Relaxed crystal structures

Sr2Au6Ga3 (R-3c), relaxed in r2SCAN:
{"group": "R-3c", "cell": {"a": 8.469, "c": 21.989}, "sites": [["Sr", "12c", 0, 0, 0.0893], ["Au", "36f", 0.0172, 0.3732, 0.3482], ["Ga", "18e", 0.1941, 0, 0.25]]}

Sr3Pd3Ga2 (Pnma), relaxed in r2SCAN:
{"group": "Pnma", "cell": {"a": 8.182, "b": 15.315, "c": 6.248}, "sites": [["Sr", "4c", 0.1633, 0.25, 0.1104], ["Sr", "8d", 0.0245, 0.1058, 0.6447], ["Pd", "4c", 0.317, 0.25, 0.5568], ["Pd", "8d", 0.1554, 0.04, 0.1056], ["Ga", "8d", 0.1362, 0.5953, 0.8679]]}

Sr2Co4GaSi3 (P4mm), relaxed in r2SCAN:
{"group": "P4mm", "cell": {"a": 3.949, "c": 10.806}, "sites": [["Sr", "1a", 0, 0, 0], ["Sr", "1b", 0.5, 0.5, 0.501], ["Co", "2c", 0.5, 0, 0.2433], ["Co", "2c", 0.5, 0, 0.7493], ["Ga", "1a", 0, 0, 0.3583], ["Si", "1a", 0, 0, 0.648], ["Si", "1b", 0.5, 0.5, 0.1515], ["Si", "1b", 0.5, 0.5, 0.8492]]}

Sr2Co4GaSi3 (P4mm), relaxed in PBEsol:
{"group": "P4mm", "cell": {"a": 3.933, "c": 10.491}, "sites": [["Sr", "1a", 0, 0, 0], ["Sr", "1b", 0.5, 0.5, 0.5015], ["Co", "2c", 0.5, 0, 0.2422], ["Co", "2c", 0.5, 0, 0.7511], ["Ga", "1a", 0, 0, 0.3631], ["Si", "1a", 0, 0, 0.6454], ["Si", "1b", 0.5, 0.5, 0.1439], ["Si", "1b", 0.5, 0.5, 0.8565]]}

Sr2Au3Ga5 (Ibam), relaxed in r2SCAN:
{"group": "Ibam", "cell": {"a": 10.784, "b": 12.499, "c": 6.275}, "sites": [["Sr", "8j", 0.2451, 0.3744, 0], ["Au", "4a", 0, 0, 0.25], ["Au", "8j", 0.1258, 0.6281, 0], ["Ga", "4b", 0.5, 0, 0.25], ["Ga", "8g", 0, 0.2426, 0.25], ["Ga", "8j", 0.1361, 0.1224, 0]]}

Sr2Ag3Ga5 (Ibam), relaxed in r2SCAN:
{"group": "Ibam", "cell": {"a": 10.973, "b": 12.568, "c": 6.247}, "sites": [["Sr", "8j", 0.2452, 0.3747, 0], ["Ag", "4a", 0, 0, 0.25], ["Ag", "8j", 0.1264, 0.6287, 0], ["Ga", "4b", 0.5, 0, 0.25], ["Ga", "8g", 0, 0.2399, 0.25], ["Ga", "8j", 0.1362, 0.1253, 0]]}

Sr4Zn3Ga (Pmm2), relaxed in r2SCAN:
{"group": "Pmm2", "cell": {"a": 4.549, "b": 4.94, "c": 11.095}, "sites": [["Sr", "1a", 0, 0, 0], ["Sr", "1b", 0, 0.5, 0.4967], ["Sr", "1c", 0.5, 0, 0.2858], ["Sr", "1d", 0.5, 0.5, 0.7909], ["Zn", "1a", 0, 0, 0.6934], ["Zn", "1b", 0, 0.5, 0.1904], ["Zn", "1c", 0.5, 0, 0.5929], ["Ga", "1d", 0.5, 0.5, 0.0927]]}

Sr4Zn3GaH4 (Pmm2), relaxed in r2SCAN:
{"group": "Pmm2", "cell": {"a": 4.368, "b": 4.002, "c": 14.957}, "sites": [["Sr", "1a", 0, 0, 0], ["Sr", "1b", 0, 0.5, 0.4981], ["Sr", "1c", 0.5, 0, 0.3167], ["Sr", "1d", 0.5, 0.5, 0.8199], ["Zn", "1a", 0, 0, 0.6909], ["Zn", "1b", 0, 0.5, 0.1901], ["Zn", "1c", 0.5, 0, 0.6246], ["Ga", "1d", 0.5, 0.5, 0.1286], ["H", "1a", 0, 0, 0.3985], ["H", "1d", 0.5, 0.5, 0.414], ["H", "1b", 0, 0.5, 0.9034], ["H", "1c", 0.5, 0, 0.9151]]}

Sr4Zn3GaH4 (Pm), relaxed in r2SCAN:
{"group": "Pm", "cell": {"a": 8.839, "b": 4.377, "c": 6.843, "beta": 91.7}, "sites": [["Sr", "1a", 0.18, 0, 0.14], ["Sr", "1a", 0.6326, 0, 0.3641], ["Sr", "1b", 0.7724, 0.5, 0.8265], ["Sr", "1b", 0.3173, 0.5, 0.6048], ["Ga", "1a", -0.0157, 0, 0.5568], ["Zn", "1a", 0.5187, 0, 0.9247], ["Zn", "1b", 0.9665, 0.5, 0.4163], ["Zn", "1b", 0.4329, 0.5, 0.0459], ["H", "1a", 0.3593, 0, 0.4338], ["H", "1a", 0.7119, 0, -0.0105], ["H", "1b", 0.5948, 0.5, 0.5343], ["H", "1b", 0.2385, 0.5, 0.9836]]}

Sr4Zn3Ga (Pm), relaxed in r2SCAN:
{"group": "Pm", "cell": {"a": 8.87, "b": 4.588, "c": 6.145, "beta": 90.04}, "sites": [["Sr", "1a", 0.18, 0, 0.115], ["Sr", "1a", 0.68, 0, 0.4104], ["Sr", "1b", 0.8254, 0.5, 0.9045], ["Sr", "1b", 0.3216, 0.5, 0.6144], ["Ga", "1a", 0.0259, 0, 0.6041], ["Zn", "1a", 0.5252, 0, 0.9278], ["Zn", "1b", 0.98, 0.5, 0.4263], ["Zn", "1b", 0.4803, 0.5, 0.0976]]}
